Relaxed crystal structures

CsBaSi2NH6F22 (P1), relaxed in r2SCAN:
{"group": "P1", "cell": {"a": 7.434, "b": 11.054, "c": 11.783, "alpha": 107.83, "beta": 91.24, "gamma": 96.24}, "sites": [["Cs", "1a", 0.0039, -0.0028, -0.0257], ["Cs", "1a", 0.0663, 0.4879, 0.4271], ["Ba", "1a", 0.3535, 0.8908, 0.303], ["Ba", "1a", 0.3399, 0.3716, 0.8035], ["Si", "1a", 0.0981, 0.8498, 0.5596], ["Si", "1a", 0.0959, 0.3618, 0.0729], ["Si", "1a", 0.4993, 0.9035, 0.0241], ["Si", "1a", 0.5985, 0.403, 0.5394], ["N", "1a", 0.5865, 0.2968, 0.1724], ["N", "1a", 0.5937, 0.791, 0.6715], ["H", "1a", 0.0115, 0.0811, 0.6998], ["H", "1a", 0.0252, 0.604, 0.1849], ["H", "1a", 0.2757, 0.7031, 0.8643], ["H", "1a", 0.3412, 0.2258, 0.399], ["H", "1a", 0.3662, 0.0576, 0.7178], ["H", "1a", 0.3852, 0.5776, 0.2183], ["H", "1a", 0.4883, 0.6382, 0.023], ["H", "1a", 0.552, 0.1311, 0.5383], ["H", "1a", 0.7908, 0.3211, 0.9016], ["H", "1a", 0.8246, 0.8244, 0.3823], ["H", "1a", 0.9056, 0.913, 0.2554], ["H", "1a", 0.9565, 0.3903, 0.6409], ["F", "1a", 0.0134, 0.9404, 0.2236], ["F", "1a", 0.0562, 0.1671, 0.746], ["F", "1a", 0.0659, 0.7385, 0.6271], ["F", "1a", 0.0692, 0.2684, 0.1606], ["F", "1a", 0.0778, 0.6917, 0.214], ["F", "1a", 0.1288, 0.9607, 0.4894], ["F", "1a", 0.1219, 0.4579, 0.9877], ["F", "1a", 0.0795, 0.3685, 0.6358], ["F", "1a", 0.248, 0.7664, 0.47], ["F", "1a", 0.2413, 0.6129, 0.8276], ["F", "1a", 0.237, 0.2669, 0.9884], ["F", "1a", 0.2705, 0.9289, 0.6626], ["F", "1a", 0.2769, 0.4491, 0.1674], ["F", "1a", 0.3006, 0.1367, 0.3575], ["F", "1a", 0.3371, 0.8457, 0.9073], ["F", "1a", 0.3359, 0.9752, 0.11], ["F", "1a", 0.4032, 0.3613, 0.446], ["F", "1a", 0.4425, 0.1357, 0.7583], ["F", "1a", 0.4343, 0.2331, 0.1869], ["F", "1a", 0.4387, 0.7288, 0.683], ["F", "1a", 0.4272, 0.768, 0.0669], ["F", "1a", 0.4634, 0.6529, 0.2628], ["F", "1a", 0.5185, 0.5518, 0.9951], ["F", "1a", 0.4804, 0.4888, 0.6496], ["F", "1a", 0.5599, 0.034, 0.9851], ["F", "1a", 0.5546, 0.0404, 0.505], ["F", "1a", 0.5311, 0.273, 0.5884], ["F", "1a", 0.5837, 0.3104, 0.0659], ["F", "1a", 0.6028, 0.7928, 0.561], ["F", "1a", 0.6067, 0.9095, 0.7436], ["F", "1a", 0.608, 0.411, 0.2532], ["F", "1a", 0.6485, 0.8219, 0.9378], ["F", "1a", 0.6436, 0.9535, 0.1453], ["F", "1a", 0.6994, 0.3479, 0.8597], ["F", "1a", 0.6528, 0.5298, 0.4934], ["F", "1a", 0.7083, 0.3097, 0.4312], ["F", "1a", 0.722, 0.2346, 0.1854], ["F", "1a", 0.7272, 0.7344, 0.6983], ["F", "1a", 0.7554, 0.8597, 0.3311], ["F", "1a", 0.7859, 0.4415, 0.6346], ["F", "1a", 0.9219, 0.7699, 0.4577], ["F", "1a", 0.9125, 0.2752, 0.9844], ["F", "1a", 0.948, 0.9377, 0.6488], ["F", "1a", 0.9549, 0.4625, 0.1594]]}

CsBaSi2NH6F22 (P1), relaxed in r2SCAN:
{"group": "P1", "cell": {"a": 7.232, "b": 7.082, "c": 9.261, "alpha": 94.12, "beta": 93.84, "gamma": 98.92}, "sites": [["N", "1a", 0.5296, 0.5342, 0.0342], ["Cs", "1a", 1.0041, 1.008, 1.0003], ["Ba", "1a", 0.2493, 0.2416, 0.5225], ["Si", "1a", 0.0375, 0.4949, 0.2214], ["Si", "1a", 0.4992, 0.006, 0.8019], ["F", "1a", 0.5688, 0.717, 0.0801], ["F", "1a", 0.5211, 0.4298, 0.1455], ["F", "1a", 0.6606, 0.4881, 0.953], ["F", "1a", 0.3674, 0.5025, 0.957], ["F", "1a", 0.0088, 0.429, 0.044], ["F", "1a", 0.0784, 0.5619, 0.4044], ["F", "1a", 0.2318, 0.6609, 0.193], ["F", "1a", 0.8556, 0.3248, 0.2546], ["F", "1a", 0.1841, 0.3333, 0.2454], ["F", "1a", 0.8984, 0.66, 0.2034], ["F", "1a", 0.5506, 0.049, 0.9799], ["F", "1a", 0.4506, -0.0346, 0.6221], ["F", "1a", 0.6324, 0.8237, 0.7986], ["F", "1a", 0.3608, 0.179, 0.8028], ["F", "1a", 0.308, 0.8397, 0.8312], ["F", "1a", 0.6934, 0.1664, 0.7745], ["F", "1a", 0.2457, 0.9815, 0.295], ["F", "1a", 0.5681, 0.282, 0.3837], ["F", "1a", 0.0453, 0.8691, 0.5512], ["F", "1a", 0.1527, 0.5271, 0.7138], ["F", "1a", 0.8833, 0.2136, 0.5668], ["F", "1a", 0.5354, 0.5325, 0.6311], ["H", "1a", 0.2456, 0.8479, 0.2629], ["H", "1a", 0.6918, 0.2984, 0.3508], ["H", "1a", 0.0535, 0.7526, 0.4954], ["H", "1a", 0.2127, 0.6544, 0.7476], ["H", "1a", 0.8006, 0.1931, 0.6434], ["H", "1a", 0.5754, 0.6539, 0.6856]]}
